Relaxed surfaces of NiCu13O8 (Cm)

Miller indices refer to the conventional cell with roughly a = 10.3 Å, b = 6.0 Å, c = 9.8 Å, beta = 110.4°. A slab's termination, or an adsorbate's site, needn't be the most stable one. Unless it was free, the lattice is the bulk crystal's, which may come from another functional.

A (001) slab (13 Cu, 1 Ni and 8 O atoms, net moment 2.2 μB), relaxed in RPBE with the first 11 atoms held:
22
Lattice="6.072 0 0 -3.036 5.2222 0 0 0 22.8666" pbc="T T F"
O 3.036 4.888 5.873
Cu 1.469 0.529 6.559
Cu 4.603 0.529 6.559
Ni 3.036 3.316 6.752
O 3.036 1.473 6.978
O 0 3.22 8.144
Cu 0 1.509 8.835
Cu -1.501 4.074 8.799
Cu 1.501 4.074 8.799
Cu 3.036 1.497 8.891
O 3.036 4.954 9.487
O 3.036 1.483 10.762
Cu 3.036 4.951 11.381
Cu 1.497 2.357 11.461
Cu 4.575 2.357 11.461
Cu 0 4.933 11.453
O 0 3.212 12.123
O 3.036 4.953 13.276
Cu 1.583 0.633 13.722
Cu 4.489 0.633 13.722
Cu 3.036 3.132 13.725
O 3.036 1.459 14.465

A (001) slab with OH added as an adsorbate (13 Cu, 1 H, 1 Ni and 9 O atoms, net moment 0.7 μB), relaxed in RPBE with the first 11 atoms held:
24
Lattice="-3.036 5.2222 0 -3.036 -5.2222 0 0 0 22.8666" pbc="T T F"
O -3.036 1.458 5.908
Cu -4.491 0.631 6.645
Cu -1.581 0.631 6.645
Cu -3.036 3.132 6.645
O -3.036 4.952 7.093
O -3.036 -2.017 8.268
Cu -4.584 2.356 8.949
Cu -1.488 2.356 8.949
Cu -3.036 -0.307 8.955
Cu -3.036 4.951 8.987
O -3.036 1.474 9.594
O -3.027 4.944 10.884
Cu -2.98 1.491 11.459
Cu -3.037 -3.716 11.551
Cu -4.555 -1.153 11.64
Cu -1.539 -1.147 11.595
O -3.042 -2.006 12.27
O -2.925 1.469 13.309
Cu -1.376 0.563 13.805
Cu -4.581 0.667 14.016
Ni -3.017 3.259 13.97
O -3.013 4.94 14.63
O -4.125 2.409 15.227
H -1.773 -2.207 15.561
